Relaxed structures: Pca21 HfO2(210) on Cm ScAl3N4(010) [wurtzite (11-20)]

2 cells of HfO2(210) on 2 of ScAl3N4(010), with [001] along [101]; the film is strained by +0.4% and −1.1% in the plane and +0.5% along its normal. The learned potential PET-MAD placed the film on the substrate, for up to three pairs of terminations. DFT then relaxed up to 6 Å on each side of the interface, with the rest of the substrate held and the rest of the film rigid, and the same atoms of each slab alone.

The strained slab of Pca21 HfO2(210) alone (64 Hf and 128 O atoms), relaxed in r2SCAN+rVV10:
192
Lattice="0.0003 10.1111 0 -11.1839 0 0 0 0 32" pbc="T T F"
O -8.624 2.132 6.937
O -2.9 2.411 6.908
O -8.624 7.188 6.937
O -2.9 7.467 6.908
Hf -4.407 1.373 7.579
Hf -4.407 6.428 7.578
O -5.984 2.599 7.715
O -5.984 7.654 7.715
Hf -9.944 3.3 7.755
Hf -9.944 8.356 7.755
O -6.111 0.112 7.87
O -0.358 2.142 7.902
O -6.111 5.167 7.87
O -0.358 7.198 7.902
O -0.4 4.661 7.993
O -0.399 9.716 7.993
Hf -1.997 3.474 8.345
O -3.669 4.686 8.306
Hf -1.997 8.53 8.345
O -3.669 9.742 8.307
Hf -7.57 1.363 8.45
Hf -7.57 6.418 8.45
O -8.825 4.709 8.659
O -8.824 9.765 8.659
Hf -5.472 3.87 9.303
Hf -5.471 8.925 9.303
O -4.12 2.151 9.392
O -4.12 7.207 9.392
O -9.437 2.227 9.458
O -9.436 7.283 9.458
Hf -0.086 1.012 9.593
Hf -0.086 6.067 9.593
O -1.654 2.377 10.047
O -1.654 7.433 10.046
O -6.936 2.561 10.146
O -6.936 7.617 10.146
O -1.752 4.918 10.236
O -1.752 9.974 10.236
O -6.99 0.049 10.336
O -6.989 5.105 10.336
Hf -8.592 3.832 10.678
O -10.514 4.421 10.652
Hf -8.592 8.887 10.678
O -10.514 9.476 10.652
Hf -3.209 1.176 10.997
O -4.38 4.507 10.961
Hf -3.209 6.232 10.997
O -4.379 9.563 10.961
O -11.062 1.859 11.683
Hf -0.97 3.679 11.74
O -11.062 6.915 11.683
Hf -0.97 8.735 11.74
Hf -6.761 1.242 12.021
O -4.891 1.956 12.032
Hf -6.761 6.298 12.021
O -4.891 7.011 12.032
O -8.448 2.497 12.306
O -8.447 7.553 12.306
O -2.508 2.486 12.531
O -8.534 5.019 12.489
O -2.508 7.542 12.531
O -8.534 10.074 12.489
O -2.583 5.02 12.677
O -2.583 10.076 12.677
Hf -4.261 3.75 12.983
O -6.147 4.468 12.963
Hf -4.261 8.805 12.983
O -6.147 9.523 12.963
Hf -10.023 1.226 13.285
O -11.114 4.446 13.294
Hf -10.023 6.281 13.285
O -11.114 9.501 13.294
O -6.705 1.931 14.053
Hf -7.813 3.753 14.063
O -6.705 6.987 14.053
Hf -7.813 8.809 14.063
Hf -2.39 1.22 14.364
O -0.494 1.928 14.389
Hf -2.389 6.276 14.364
O -0.494 6.984 14.389
O -4.057 2.497 14.673
O -4.057 7.553 14.673
O -4.135 5.019 14.818
O -4.135 10.074 14.818
O -9.293 2.486 14.86
O -9.293 7.542 14.86
O -9.368 5.02 15.005
O -9.368 10.076 15.005
Hf -11.046 3.75 15.312
O -1.748 4.468 15.292
Hf -11.046 8.805 15.312
O -1.748 9.523 15.292
Hf -5.624 1.226 15.614
O -6.715 4.446 15.623
Hf -5.624 6.281 15.614
O -6.715 9.501 15.623
O -2.306 1.931 16.381
Hf -3.414 3.753 16.392
O -2.306 6.987 16.381
Hf -3.414 8.809 16.392
Hf -9.174 1.22 16.693
O -7.279 1.928 16.718
Hf -9.174 6.276 16.693
O -7.279 6.984 16.718
O -10.842 2.497 17.002
O -10.842 7.553 17.002
O -10.92 5.019 17.147
O -10.92 10.074 17.147
O -4.894 2.486 17.189
O -4.894 7.542 17.189
O -4.969 5.02 17.334
O -4.969 10.076 17.334
Hf -6.647 3.75 17.641
O -8.533 4.468 17.621
Hf -6.647 8.805 17.641
O -8.533 9.523 17.621
Hf -1.225 1.226 17.942
Hf -1.225 6.281 17.942
O -2.316 4.446 17.952
O -2.315 9.501 17.952
O -9.091 1.931 18.71
Hf -10.199 3.753 18.72
O -9.09 6.987 18.71
Hf -10.199 8.809 18.72
Hf -4.775 1.22 19.022
O -2.88 1.928 19.046
Hf -4.775 6.276 19.022
O -2.88 6.984 19.046
O -6.443 2.497 19.331
O -6.443 7.553 19.331
O -0.495 2.486 19.517
O -6.521 5.019 19.476
O -0.495 7.542 19.517
O -6.521 10.074 19.476
O -0.57 5.02 19.663
O -0.569 10.076 19.663
Hf -2.263 3.763 19.979
O -4.133 4.486 19.977
Hf -2.263 8.819 19.979
O -4.133 9.542 19.977
Hf -8.062 1.151 20.263
O -9.155 4.399 20.328
Hf -8.062 6.206 20.263
O -9.154 9.455 20.328
O -4.641 1.984 21.049
Hf -5.816 3.7 21.002
O -4.64 7.04 21.049
Hf -5.816 8.755 21.002
Hf -0.429 1.294 21.319
O -9.7 1.907 21.347
Hf -0.429 6.349 21.319
O -9.7 6.963 21.347
O -2.03 2.566 21.665
O -2.03 7.622 21.665
O -7.277 2.39 21.773
O -7.277 7.446 21.773
O -2.079 0.021 21.853
O -2.079 5.076 21.853
O -7.365 4.904 21.967
O -7.365 9.96 21.967
Hf -8.935 3.54 22.41
Hf -8.935 8.595 22.41
O -4.895 4.677 22.605
O -10.768 4.753 22.551
O -4.895 9.733 22.605
O -10.768 9.809 22.551
Hf -3.546 1.336 22.697
Hf -3.546 6.392 22.697
O -0.202 2.176 23.347
O -0.202 7.231 23.347
Hf -1.449 3.881 23.556
Hf -1.449 8.937 23.556
Hf -7.037 0.952 23.669
O -5.355 2.147 23.706
Hf -7.037 6.007 23.669
O -5.355 7.203 23.706
O -8.634 2.136 24.024
O -8.634 7.192 24.024
O -2.917 2.636 24.138
O -8.669 4.674 24.108
O -2.917 7.691 24.138
O -8.669 9.73 24.108
O -3.033 0.065 24.286
Hf -10.27 0.775 24.252
O -3.033 5.12 24.286
Hf -10.27 5.831 24.252
Hf -4.619 3.896 24.41
Hf -4.618 8.951 24.41
O -0.397 4.651 25.075
O -6.126 4.928 25.095
O -0.397 9.707 25.075
O -6.126 9.984 25.095
